Relaxed structures from a DFT study of Si on C's site in B4C (Cm)

They can include metastable forms and reference structures, such as a clean host or a free molecule. Learned potentials proposed many of the starting structures, and made any amorphous part.

A periodic cell (B96C23Si, charge -1, atomic moments summing to 0.6 μB), relaxed in r2SCAN:
120
Lattice="-4.8622 0 8.8409 -8.7521 -5.594 -0.0004 8.7521 -5.594 0.0004" pbc="T T T"
B -4.385 -2.86 0.041
B 4.363 -2.813 0.006
B 0.81 -9.762 0.49
B -3.512 -6.979 0.527
B 0.87 -7.046 0.528
B -3.441 -4.265 0.511
B 5.227 -4.256 0.529
B 0.904 -4.181 0.517
B 0.834 -1.451 0.499
B 5.204 -6.992 0.56
B -2.019 -9.313 1.327
B -2.008 -7.516 1.337
B -6.423 -6.517 1.315
B -6.451 -4.733 1.26
B 2.394 -4.725 1.349
B -1.893 -3.649 1.262
B -2.016 -1.881 1.338
B -0.615 -10.283 1.403
B -4.965 -7.49 1.44
B -0.576 -6.512 1.426
B 2.384 -6.528 1.357
B -0.528 -4.686 1.405
B -5.008 -3.813 1.433
B 3.8 -3.72 1.442
B -0.624 -0.91 1.399
B 3.788 -7.551 1.473
B 0.898 -9.764 2.231
B -2.949 -4.435 2.195
B 0.883 -1.444 2.232
B -3.437 -6.987 2.286
B 0.93 -7.027 2.277
B 0.956 -4.187 2.267
B 5.315 -4.25 2.272
B -3.453 -1.452 2.307
B -7.073 -5.612 2.651
B -2.559 -8.416 2.783
B 1.815 -5.61 2.798
B -2.494 -2.837 2.778
B -4.349 -8.416 2.914
B -8.784 -5.607 2.862
B 0.018 -5.601 2.905
B -4.445 -4.646 2.89
C -3.161 -5.637 3.03
B -4.379 -2.875 3.017
C 1.067 -8.402 3.1
C 5.437 -5.637 3.104
C 1.086 -2.81 3.079
B -0.275 -8.406 3.576
B 4.094 -5.621 3.575
B -0.246 -2.803 3.577
Si -5.789 -5.507 3.949
C -1.613 -8.402 4.084
C 2.76 -5.597 4.091
C -1.578 -2.812 4.094
C -5.047 -8.467 4.415
B 1.924 -8.348 4.448
C -9.466 -5.598 4.382
B -2.471 -5.615 4.424
C -0.707 -5.602 4.409
B 1.959 -2.822 4.407
B -2.439 -0.02 4.422
C -5.095 -2.703 4.49
B -1.568 -9.762 4.947
B -5.817 -7.091 4.949
B 2.817 -4.254 4.95
B -1.551 -1.448 4.944
B -1.56 -7.038 4.952
B 2.791 -6.917 4.989
B -1.566 -4.177 4.954
B -5.938 -4.063 5.063
B -4.422 -9.34 5.789
B -4.384 -7.553 5.792
B -7.342 -7.481 5.825
B -8.785 -6.493 5.75
B -0.061 -6.49 5.785
B -8.804 -4.69 5.769
B -0.057 -4.702 5.781
B -4.435 -3.653 5.821
B 1.37 -3.707 5.848
B -4.441 -1.855 5.819
B -3.001 -10.305 5.857
B 1.351 -7.452 5.878
B -3.002 -6.525 5.866
B -3.025 -4.688 5.855
B -7.396 -3.663 5.898
B -2.996 -0.912 5.863
B -1.493 -9.78 6.699
B -5.839 -6.989 6.686
B -1.484 -7.033 6.707
B 2.856 -6.943 6.728
B -5.883 -4.176 6.745
B -1.498 -4.186 6.699
B 2.873 -4.229 6.697
B -1.473 -1.436 6.688
B -4.99 -8.414 7.219
B -9.359 -5.606 7.208
B -0.626 -5.607 7.227
B -5.005 -2.771 7.25
B -6.788 -8.399 7.318
B -11.167 -5.611 7.311
B -2.411 -5.613 7.326
B -6.809 -2.758 7.355
C -1.36 -8.414 7.543
C -5.712 -5.6 7.506
C 2.956 -5.577 7.532
C -1.364 -2.808 7.52
B -2.703 -8.415 8.018
B -7.059 -5.616 7.967
B 1.63 -5.628 8.041
B -2.708 -2.801 7.991
C -4.05 -8.401 8.499
C -8.394 -5.625 8.483
C 0.29 -5.63 8.538
C -4.041 -2.81 8.508
C -7.52 -8.415 8.808
C -11.938 -5.612 8.766
B -4.85 -5.608 8.832
C -3.115 -5.618 8.819
B 3.841 -5.603 8.822
C -7.521 -2.782 8.806

A periodic cell (B96C23Si, charge +1, atomic moments summing to 0.7 μB), relaxed in r2SCAN:
120
Lattice="-4.8622 0 8.8409 -8.7521 -5.594 -0.0004 8.7521 -5.594 0.0004" pbc="T T T"
B 0.884 -9.749 0.499
B 0.88 -7.032 0.523
B 5.259 -6.955 0.514
B -3.516 -6.945 0.542
B -3.513 -4.242 0.542
B 0.877 -4.154 0.523
B 5.261 -4.232 0.512
B 0.886 -1.437 0.497
B -1.989 -9.266 1.333
B -6.352 -6.517 1.305
B 2.385 -6.491 1.344
B -6.351 -4.674 1.301
B 2.385 -4.698 1.342
B -1.989 -1.924 1.332
B -0.568 -10.265 1.398
B -4.951 -7.506 1.416
B -2.018 -7.452 1.371
B 3.812 -7.468 1.416
B -0.571 -6.498 1.429
B -0.572 -4.688 1.427
B -4.95 -3.681 1.417
B -2.018 -3.738 1.374
B 3.813 -3.718 1.418
B -0.567 -0.921 1.401
B 0.954 -9.752 2.228
B 0.956 -1.436 2.227
B 0.947 -7.015 2.268
B 5.337 -6.968 2.256
B -3.518 -6.936 2.323
B -3.518 -4.252 2.323
B 0.946 -4.172 2.269
B 5.338 -4.22 2.254
B -6.887 -5.594 2.676
B -2.561 -8.371 2.785
B -8.745 -5.592 2.842
B 1.816 -5.593 2.794
B -2.562 -2.815 2.786
B -4.336 -8.42 2.888
B 0.013 -5.593 2.897
B -4.338 -2.768 2.888
C 1.093 -8.399 3.091
C 5.464 -5.593 3.081
C 1.092 -2.789 3.092
C -3.657 -5.594 3.215
B 4.114 -5.594 3.527
B -0.26 -8.359 3.559
B -0.261 -2.829 3.558
B -5.185 -5.592 3.87
C -1.6 -8.377 4.07
C 2.785 -5.593 4.07
C -1.601 -2.808 4.07
C -9.495 -5.591 4.341
C -5.021 -8.464 4.382
B 1.997 -8.355 4.391
B -2.585 -5.595 4.426
C -0.748 -5.591 4.361
B 6.318 -5.594 4.403
B 1.998 -2.834 4.389
C -5.021 -2.722 4.383
Si -6.936 -5.597 4.59
B -1.549 -9.735 4.924
B -5.71 -7.063 4.921
B -1.573 -7.006 4.925
B 2.842 -6.93 4.94
B 2.846 -4.256 4.939
B -1.575 -4.181 4.926
B -5.712 -4.124 4.924
B -1.545 -1.451 4.923
B -8.792 -6.497 5.746
B -0.046 -6.489 5.74
B -8.793 -4.692 5.743
B -0.046 -4.699 5.739
B -2.974 -10.287 5.85
B -4.39 -9.323 5.773
B -7.298 -7.486 5.819
B -4.339 -7.539 5.819
B 1.392 -7.473 5.83
B -7.301 -3.698 5.822
B -4.341 -3.652 5.823
B 1.394 -3.71 5.831
B -4.392 -1.864 5.772
B -2.976 -6.509 5.886
B -2.977 -4.678 5.885
B -2.973 -0.898 5.851
B -1.462 -9.756 6.684
B -5.796 -6.991 6.706
B -1.458 -7.011 6.683
B 2.904 -6.956 6.692
B -5.796 -4.194 6.706
B -1.46 -4.175 6.684
B 2.907 -4.228 6.691
B -1.461 -1.431 6.682
B -4.96 -8.417 7.227
B -9.32 -5.593 7.199
B -0.587 -5.592 7.201
B -4.963 -2.767 7.228
B -6.759 -8.393 7.332
B -11.125 -5.593 7.309
B -2.38 -5.593 7.336
B -6.761 -2.793 7.332
C -1.333 -8.388 7.502
C -5.712 -5.593 7.5
C 3.025 -5.592 7.512
C -1.336 -2.797 7.503
B -2.673 -8.374 7.99
B -7.045 -5.593 8.038
B 1.69 -5.593 8.005
B -2.676 -2.811 7.989
C -4.012 -8.391 8.5
C -8.399 -5.592 8.502
C 0.354 -5.593 8.493
C -4.015 -2.794 8.501
B -9.226 -8.393 8.831
C -7.502 -8.374 8.815
B -13.602 -5.593 8.818
C -11.86 -5.59 8.791
B -4.845 -5.594 8.834
C -3.117 -5.592 8.819
B -9.225 -2.795 8.831
C -7.501 -2.811 8.817

A periodic cell (B96C23Si), relaxed in r2SCAN:
120
Lattice="-4.8622 0 8.8409 -8.7521 -5.594 -0.0004 8.7521 -5.594 0.0004" pbc="T T T"
B -0.012 -5.595 0.005
B 0.872 -9.749 0.519
B -3.511 -6.991 0.49
B 0.864 -7.03 0.527
B 5.255 -6.935 0.508
B 5.254 -4.251 0.507
B -3.508 -4.195 0.489
B 0.862 -4.156 0.526
B 0.874 -1.434 0.515
B -1.996 -9.326 1.323
B -2.002 -7.537 1.313
B -6.37 -6.501 1.345
B 2.368 -6.486 1.337
B -6.37 -4.688 1.345
B 2.369 -4.704 1.333
B -2.004 -3.654 1.318
B -1.995 -1.865 1.324
B -0.577 -10.286 1.407
B -4.967 -7.531 1.4
B 3.796 -7.441 1.403
B -0.586 -6.508 1.438
B -0.586 -4.677 1.435
B -4.967 -3.652 1.401
B 3.795 -3.741 1.408
B -0.577 -0.899 1.408
B -3.468 -7.146 2.172
B -3.471 -4.042 2.176
B 0.925 -9.762 2.262
B 0.94 -7.016 2.275
B 5.318 -6.937 2.258
B 0.939 -4.168 2.274
B 5.319 -4.249 2.257
B 0.926 -1.425 2.258
B -2.554 -8.441 2.769
B -6.989 -5.594 2.779
B 1.821 -5.591 2.787
B -2.556 -2.745 2.772
B -4.367 -8.443 2.873
B -8.76 -5.594 2.876
B 0.037 -5.592 2.927
B -4.37 -2.743 2.873
C 1.068 -8.391 3.099
Si -3.261 -5.594 3.083
C 5.453 -5.593 3.097
C 1.068 -2.794 3.1
B -0.276 -8.393 3.572
B 4.11 -5.593 3.567
B -0.276 -2.792 3.571
B -4.898 -5.601 3.866
C -1.613 -8.394 4.079
C 2.772 -5.592 4.076
C -1.613 -2.789 4.079
C -6.251 -5.591 4.16
C -5.082 -8.401 4.375
B 1.941 -8.38 4.421
C -9.453 -5.591 4.385
C -5.08 -2.783 4.376
B 1.94 -2.808 4.421
B -2.429 0.001 4.416
C -0.621 -5.593 4.458
B -2.262 -5.593 4.585
B -1.555 -9.755 4.942
B 2.824 -6.952 4.939
B 2.827 -4.234 4.939
B -1.551 -1.429 4.939
B -1.51 -7.06 4.988
B -5.972 -6.963 4.965
B -5.969 -4.224 4.965
B -1.514 -4.127 4.986
B -4.416 -9.28 5.749
B -4.417 -1.907 5.749
B -3 -10.278 5.846
B -4.417 -7.47 5.753
B -8.799 -6.497 5.766
B -0.012 -6.5 5.8
B -8.8 -4.69 5.765
B -0.012 -4.687 5.795
B -4.418 -3.717 5.757
B -2.999 -0.908 5.847
B -7.386 -7.503 5.872
B 1.395 -7.471 5.865
B -2.963 -6.499 5.899
B -2.963 -4.684 5.895
B -7.386 -3.681 5.873
B 1.396 -3.713 5.868
B -1.487 -9.766 6.69
B -5.866 -6.973 6.702
B -1.46 -7.02 6.721
B 2.912 -6.966 6.686
B -5.866 -4.211 6.703
B -1.461 -4.164 6.719
B 2.915 -4.219 6.685
B -1.484 -1.42 6.688
B -4.976 -8.384 7.204
B -9.362 -5.593 7.207
B -0.585 -5.59 7.228
B -4.978 -2.799 7.206
B -6.77 -8.413 7.322
B -11.159 -5.594 7.32
B -6.773 -2.773 7.321
B -2.383 -5.592 7.36
C -1.357 -8.394 7.514
C -5.74 -5.593 7.521
C 3.043 -5.593 7.501
C -1.356 -2.792 7.514
B -2.697 -8.389 7.997
B -7.083 -5.592 8
B 1.702 -5.589 7.981
B -2.696 -2.797 7.995
C -4.036 -8.386 8.499
C -8.421 -5.591 8.505
C 0.367 -5.592 8.494
C -4.035 -2.798 8.5
B -4.853 -11.186 8.826
C -7.505 -8.423 8.789
B -0.491 -8.364 8.818
C -11.879 -5.59 8.813
C -3.137 -5.593 8.826
C -7.504 -2.761 8.791
B -0.492 -2.823 8.819

A periodic cell (B96C23Si, charge +2), relaxed in r2SCAN:
120
Lattice="-4.8622 0 8.8409 -8.7521 -5.594 -0.0004 8.7521 -5.594 0.0004" pbc="T T T"
B -0.058 -5.595 0.019
B 8.722 -5.594 0.014
B 0.838 -9.755 0.534
B -3.596 -6.976 0.489
B 0.838 -7.047 0.539
B 5.237 -6.951 0.531
B -3.6 -4.214 0.489
B 5.242 -4.237 0.528
B 0.836 -4.141 0.54
B 0.841 -1.432 0.533
B -6.402 -6.499 1.313
B 2.34 -6.491 1.345
B -6.403 -4.689 1.313
B 2.341 -4.699 1.344
B -2.014 -9.288 1.386
B -5.034 -7.53 1.374
B -2.099 -7.486 1.398
B 3.765 -7.453 1.42
B -5.036 -3.654 1.38
B -2.1 -3.703 1.4
B 3.767 -3.735 1.421
B -2.015 -1.902 1.384
B -0.577 -10.279 1.465
B -0.593 -6.497 1.496
B -0.594 -4.689 1.493
B -0.577 -0.907 1.466
B -3.65 -7.055 2.288
B -7.792 -7.007 2.288
B 0.938 -7.031 2.307
B 5.287 -6.946 2.28
B -7.793 -4.18 2.29
B 0.937 -4.156 2.307
B 5.29 -4.241 2.278
B -3.654 -4.131 2.291
Si -2.367 -5.589 2.529
B -2.623 -8.415 2.836
B -6.826 -5.593 2.784
B 1.841 -5.593 2.802
B -2.624 -2.769 2.838
B -4.416 -8.465 2.921
B -8.689 -5.595 2.938
B -4.417 -2.722 2.923
B 0.094 -5.596 2.999
C 1.072 -8.397 3.116
B -4.288 -5.594 3.122
C 5.435 -5.593 3.109
C 1.073 -2.79 3.115
B -0.272 -8.435 3.594
B 4.106 -5.592 3.634
B -0.271 -2.75 3.595
C -5.674 -5.593 3.958
C -1.622 -8.388 4.082
C 2.756 -5.592 4.104
C -1.621 -2.796 4.083
B -6.799 -8.373 4.429
C -5.09 -8.412 4.402
B -11.176 -5.594 4.417
C -9.443 -5.592 4.404
B -6.8 -2.816 4.431
C -5.09 -2.772 4.404
B -2.302 -5.592 4.471
C -0.596 -5.597 4.49
B -5.847 -6.92 4.881
B -5.843 -4.267 4.88
B -1.562 -9.752 4.951
B -1.512 -7.05 4.978
B 2.803 -6.957 4.968
B 2.805 -4.229 4.965
B -1.517 -4.135 4.979
B -1.559 -1.433 4.95
B -3.007 -10.282 5.85
B -4.426 -9.3 5.774
B -4.404 -7.503 5.754
B -7.349 -7.438 5.827
B -8.801 -6.493 5.768
B -2.993 -6.511 5.826
B -0.019 -6.514 5.826
B -8.801 -4.695 5.767
B -2.993 -4.677 5.825
B -0.019 -4.677 5.821
B -7.347 -3.747 5.831
B -4.403 -3.685 5.757
B -4.426 -1.891 5.774
B 1.384 -7.51 5.878
B 1.384 -3.675 5.879
B -3.006 -0.904 5.852
B -1.498 -9.762 6.695
B -5.838 -6.952 6.67
B -1.49 -7.014 6.708
B 2.891 -6.974 6.71
B -5.836 -4.235 6.67
B -1.49 -4.175 6.709
B 2.892 -4.212 6.707
B -1.495 -1.425 6.693
B -4.985 -8.382 7.211
B -9.386 -5.593 7.209
B -0.618 -5.595 7.244
B -4.984 -2.803 7.212
B -6.775 -8.36 7.319
B -11.18 -5.594 7.321
B -2.44 -5.593 7.317
B -6.773 -2.828 7.323
C -1.39 -8.385 7.513
C -5.749 -5.594 7.525
C 3.009 -5.592 7.527
C -1.386 -2.803 7.511
B -7.119 -5.594 7.923
B -2.732 -8.401 7.997
B 1.666 -5.596 7.977
B -2.728 -2.785 7.998
C -4.066 -8.387 8.523
C -8.44 -5.593 8.514
C 0.341 -5.597 8.522
C -4.062 -2.799 8.523
C -7.539 -8.365 8.811
B -0.526 -8.356 8.819
C -11.914 -5.593 8.805
C -3.197 -5.593 8.821
C -7.536 -2.822 8.816
B -0.522 -2.835 8.816

A periodic cell (B96C23Si, charge -2), relaxed in r2SCAN:
120
Lattice="-4.8622 0 8.8409 -8.7521 -5.594 -0.0004 8.7521 -5.594 0.0004" pbc="T T T"
B -0.011 -5.581 0.006
B 0.869 -9.739 0.499
B -3.517 -7.008 0.507
B 0.867 -7.024 0.518
B 5.267 -6.944 0.49
B 5.276 -4.271 0.479
B -3.509 -4.225 0.49
B 0.866 -4.15 0.529
B 0.89 -1.429 0.522
B -1.985 -9.335 1.306
B -2.005 -7.534 1.324
B 2.374 -6.487 1.331
B -6.367 -4.684 1.337
B 2.378 -4.709 1.327
B -2.016 -3.684 1.334
B -1.994 -1.885 1.322
B -0.573 -10.291 1.391
B -4.955 -7.559 1.407
B 3.802 -7.446 1.392
B -6.354 -6.499 1.363
B -0.581 -6.502 1.435
B -0.581 -4.674 1.441
B 3.817 -3.771 1.383
B -4.967 -3.655 1.393
B -0.571 -0.907 1.406
B 0.921 -9.753 2.241
B -3.467 -7.161 2.187
B 5.319 -6.952 2.25
B 5.346 -4.28 2.222
B -3.497 -4.083 2.194
B 0.943 -7.01 2.266
B 0.952 -4.158 2.279
B 0.941 -1.414 2.265
B -2.546 -8.463 2.753
B -6.969 -5.557 2.786
B 1.827 -5.589 2.784
B -2.561 -2.77 2.766
B -4.346 -8.517 2.859
B -8.751 -5.59 2.866
B 0.043 -5.587 2.918
B -4.373 -2.752 2.865
C 1.064 -8.383 3.093
C 5.452 -5.609 3.09
C 1.1 -2.783 3.113
Si -3.457 -5.629 3.166
B -0.277 -8.4 3.57
B 4.111 -5.54 3.574
B -0.244 -2.792 3.583
C -1.612 -8.413 4.075
C 2.773 -5.606 4.073
C -1.598 -2.793 4.063
C -6.294 -5.513 4.166
C -4.986 -8.557 4.333
B -4.901 -5.991 4.303
B 1.935 -8.37 4.422
B -6.715 -8.329 4.42
C -9.453 -5.597 4.381
C -0.62 -5.588 4.438
C -5.075 -2.784 4.373
B -2.429 -0.006 4.411
B -2.255 -5.583 4.535
B -1.553 -9.768 4.945
B 2.826 -6.953 4.933
B -5.958 -4.197 4.946
B 2.877 -4.24 4.932
B -1.562 -1.439 4.932
B -1.533 -7.061 4.97
B -1.502 -4.133 4.97
B -6.223 -6.733 5.083
B -4.501 -7.287 5.515
B -4.413 -3.714 5.742
B -4.419 -1.901 5.741
B -4.415 -9.315 5.78
B -8.825 -6.52 5.76
B -0.02 -6.504 5.786
B -8.79 -4.704 5.767
B 0.003 -4.694 5.787
B -3.003 -0.913 5.841
B -3 -10.292 5.859
B -7.44 -7.541 5.875
B 1.395 -7.465 5.865
B -2.962 -6.489 5.875
B -2.948 -4.682 5.872
B -7.376 -3.676 5.878
B 1.41 -3.734 5.875
B -1.46 -7.027 6.703
B 2.918 -6.961 6.682
B -10.227 -4.189 6.687
B -5.858 -4.194 6.695
B -1.453 -4.171 6.705
B 2.912 -4.231 6.667
B -1.498 -1.431 6.683
B -5.981 -6.944 6.761
B -4.963 -8.357 7.142
B -9.356 -5.614 7.208
B -0.592 -5.601 7.218
B -4.971 -2.793 7.197
B -6.76 -8.387 7.346
B -11.154 -5.604 7.319
B -2.388 -5.597 7.343
B -6.77 -2.776 7.321
C -1.361 -8.405 7.503
C 3.082 -5.599 7.497
C -5.736 -5.537 7.539
C -1.351 -2.803 7.507
B -2.72 -8.389 7.941
B 1.705 -5.547 7.852
B -7.073 -5.731 7.985
B -2.688 -2.804 7.992
C -4.045 -8.364 8.479
C -8.416 -5.622 8.506
C 0.393 -5.611 8.459
C -4.026 -2.793 8.497
C -7.493 -8.438 8.793
B -0.492 -8.378 8.813
B -13.595 -5.596 8.82
C -11.868 -5.59 8.814
C -3.133 -5.593 8.82
C -7.502 -2.784 8.793
B -0.482 -2.836 8.815

A periodic cell (B96C23Si, charge -1, atomic moments summing to 0.6 μB), relaxed in r2SCAN:
120
Lattice="-4.8622 0 8.8409 -8.7521 -5.594 -0.0004 8.7521 -5.594 0.0004" pbc="T T T"
B -0.011 -5.594 0.005
B 0.869 -9.749 0.508
B -3.512 -6.987 0.5
B 0.867 -7.028 0.523
B 5.26 -6.936 0.503
B -3.509 -4.201 0.497
B 0.864 -4.157 0.523
B 5.26 -4.249 0.502
B 0.875 -1.433 0.508
B -1.996 -9.317 1.323
B -2.007 -7.523 1.325
B -6.368 -6.498 1.345
B 2.373 -6.485 1.333
B -6.37 -4.688 1.34
B 2.373 -4.704 1.33
B -2.009 -3.669 1.327
B -1.995 -1.874 1.323
B -0.582 -10.285 1.398
B -4.965 -7.531 1.4
B 3.8 -7.441 1.398
B -0.582 -6.505 1.439
B -0.583 -4.68 1.437
B -4.967 -3.652 1.4
B 3.799 -3.742 1.4
B -0.581 -0.901 1.401
B -3.475 -7.13 2.186
B -3.478 -4.06 2.187
B 0.922 -9.763 2.251
B 0.945 -7.016 2.271
B 5.319 -6.94 2.253
B 0.943 -4.168 2.271
B 5.321 -4.247 2.252
B 0.926 -1.421 2.25
B -2.558 -8.434 2.769
B -6.98 -5.589 2.774
B 1.826 -5.592 2.783
B -2.56 -2.755 2.77
B -4.37 -8.443 2.869
B -8.759 -5.593 2.864
B 0.043 -5.592 2.922
B -4.372 -2.748 2.868
C 1.066 -8.392 3.095
C 5.455 -5.593 3.091
C 1.067 -2.793 3.095
Si -3.403 -5.593 3.153
B -0.276 -8.394 3.57
B 4.112 -5.591 3.562
B -0.276 -2.789 3.565
C -1.612 -8.397 4.078
C -6.293 -5.59 4.146
C 2.777 -5.593 4.074
C -1.612 -2.787 4.076
B -4.86 -5.636 4.296
C -5.077 -8.411 4.368
B 1.944 -8.392 4.417
C -9.452 -5.592 4.381
B 6.323 -5.593 4.412
C -5.076 -2.785 4.369
B 1.942 -2.794 4.419
B -2.231 -5.59 4.549
C -0.604 -5.59 4.45
B -1.554 -9.757 4.939
B 2.831 -6.961 4.933
B 2.836 -4.225 4.933
B -1.553 -1.429 4.937
B -1.507 -7.057 4.983
B -6.025 -6.912 4.977
B -5.995 -4.261 4.968
B -1.505 -4.128 4.982
B -4.417 -9.271 5.744
B -4.434 -7.399 5.707
B -4.422 -3.76 5.728
B -4.416 -1.914 5.741
B -3.003 -10.273 5.841
B -8.806 -6.5 5.765
B 0.003 -6.499 5.802
B -8.802 -4.692 5.764
B 0.007 -4.693 5.798
B -3.004 -0.909 5.841
B -7.398 -7.505 5.871
B 1.402 -7.472 5.867
B -2.942 -6.488 5.89
B -2.938 -4.689 5.886
B -7.387 -3.686 5.874
B 1.402 -3.717 5.871
B -1.488 -9.768 6.687
B -5.895 -6.974 6.716
B -1.443 -7.019 6.715
B 2.92 -6.97 6.677
B -5.882 -4.211 6.711
B -1.442 -4.165 6.714
B 2.92 -4.216 6.677
B -1.49 -1.419 6.685
B -4.966 -8.372 7.183
B -9.367 -5.594 7.205
B -0.576 -5.592 7.228
B -4.968 -2.811 7.19
B -6.766 -8.407 7.326
B -11.165 -5.593 7.314
B -6.768 -2.778 7.324
B -2.379 -5.592 7.351
C -1.352 -8.395 7.51
C -5.75 -5.591 7.533
C 3.057 -5.594 7.484
C -1.351 -2.791 7.511
B 1.7 -5.585 7.923
B -2.695 -8.386 7.984
B -7.091 -5.598 8.012
B -2.692 -2.804 7.987
C -4.033 -8.38 8.489
C -8.432 -5.593 8.506
C 0.383 -5.592 8.491
C -4.031 -2.802 8.492
C -7.501 -8.419 8.793
B -0.488 -8.367 8.818
C -11.882 -5.59 8.806
C -3.132 -5.592 8.821
B 3.892 -5.594 8.818
C -7.499 -2.764 8.793
B -0.488 -2.82 8.819

A periodic cell (B96C23Si, charge +1, atomic moments summing to 0.6 μB), relaxed in r2SCAN:
120
Lattice="-4.8622 0 8.8409 -8.7521 -5.594 -0.0004 8.7521 -5.594 0.0004" pbc="T T T"
B -0.042 -5.595 0.014
B 8.726 -5.595 0.012
B 0.845 -9.755 0.533
B -3.575 -6.981 0.501
B 0.858 -7.04 0.53
B 5.237 -6.946 0.524
B -3.576 -4.207 0.5
B 5.24 -4.243 0.524
B 0.857 -4.149 0.53
B 0.847 -1.434 0.532
B -6.394 -6.499 1.318
B 2.354 -6.487 1.343
B -6.395 -4.691 1.317
B 2.354 -4.703 1.343
B -2.012 -9.295 1.367
B -5.024 -7.532 1.383
B -2.07 -7.497 1.371
B 3.773 -7.447 1.415
B -5.027 -3.65 1.387
B -2.075 -3.695 1.373
B 3.775 -3.738 1.418
B -2.013 -1.897 1.366
B -0.575 -10.28 1.46
B -0.58 -6.51 1.46
B -0.582 -4.677 1.458
B -0.575 -0.905 1.462
B -3.632 -7.061 2.278
B -7.792 -7.006 2.285
B 0.935 -7.027 2.29
B 5.295 -6.944 2.273
B -7.793 -4.18 2.287
B 0.933 -4.16 2.292
B 5.297 -4.24 2.272
B -3.638 -4.124 2.278
Si -2.429 -5.587 2.618
B -2.614 -8.414 2.816
B -6.827 -5.593 2.791
B 1.829 -5.593 2.801
B -2.616 -2.771 2.818
B -4.412 -8.459 2.913
B -8.687 -5.595 2.933
B -4.412 -2.726 2.914
B 0.073 -5.596 2.969
C 1.069 -8.395 3.11
C 5.438 -5.592 3.107
C 1.069 -2.791 3.11
B -4.236 -5.595 3.271
B -0.277 -8.416 3.585
B 4.106 -5.592 3.619
B -0.277 -2.769 3.584
C -5.689 -5.594 3.968
C -1.625 -8.38 4.081
C 2.759 -5.593 4.098
C -1.625 -2.805 4.08
B -6.801 -8.376 4.425
C -5.088 -8.412 4.402
C -9.446 -5.593 4.4
B -6.802 -2.814 4.425
C -5.088 -2.774 4.402
B -2.426 -0.001 4.417
B -2.431 -5.593 4.53
C -0.635 -5.597 4.477
B -1.562 -9.749 4.947
B -5.858 -6.921 4.889
B -5.856 -4.267 4.888
B -1.56 -1.438 4.946
B -1.544 -7.034 4.977
B 2.804 -6.956 4.961
B -1.548 -4.152 4.978
B 2.805 -4.232 4.959
B -3.005 -10.281 5.849
B -4.431 -9.302 5.774
B -4.415 -7.507 5.77
B -7.354 -7.445 5.826
B -8.802 -6.494 5.765
B -0.032 -6.508 5.811
B -8.802 -4.697 5.764
B -0.033 -4.684 5.806
B -7.353 -3.739 5.829
B -4.415 -3.682 5.772
B -4.43 -1.889 5.773
B 1.378 -7.504 5.866
B -3.008 -6.513 5.884
B -3.007 -4.671 5.881
B 1.376 -3.679 5.868
B -3.005 -0.904 5.851
B -1.494 -9.764 6.692
B -5.848 -6.957 6.675
B -1.49 -7.015 6.713
B 2.884 -6.971 6.705
B -5.848 -4.229 6.674
B -1.489 -4.172 6.715
B 2.884 -4.215 6.702
B -1.493 -1.423 6.69
B -4.993 -8.388 7.214
B -9.378 -5.593 7.21
B -0.615 -5.594 7.239
B -4.992 -2.798 7.214
B -6.783 -8.372 7.318
B -11.174 -5.594 7.321
B -2.42 -5.595 7.346
B -6.782 -2.815 7.319
C -1.383 -8.388 7.513
C -5.748 -5.593 7.524
C 3.007 -5.592 7.525
C -1.379 -2.797 7.513
B -2.725 -8.404 7.995
B -7.108 -5.593 7.954
B 1.665 -5.593 7.982
B -2.721 -2.784 7.998
C -4.059 -8.392 8.515
C -8.437 -5.593 8.514
C 0.338 -5.595 8.515
C -4.056 -2.796 8.515
C -7.533 -8.39 8.808
B -0.516 -8.361 8.819
C -11.91 -5.594 8.806
C -3.163 -5.594 8.829
C -7.536 -2.795 8.807
B -0.512 -2.83 8.818
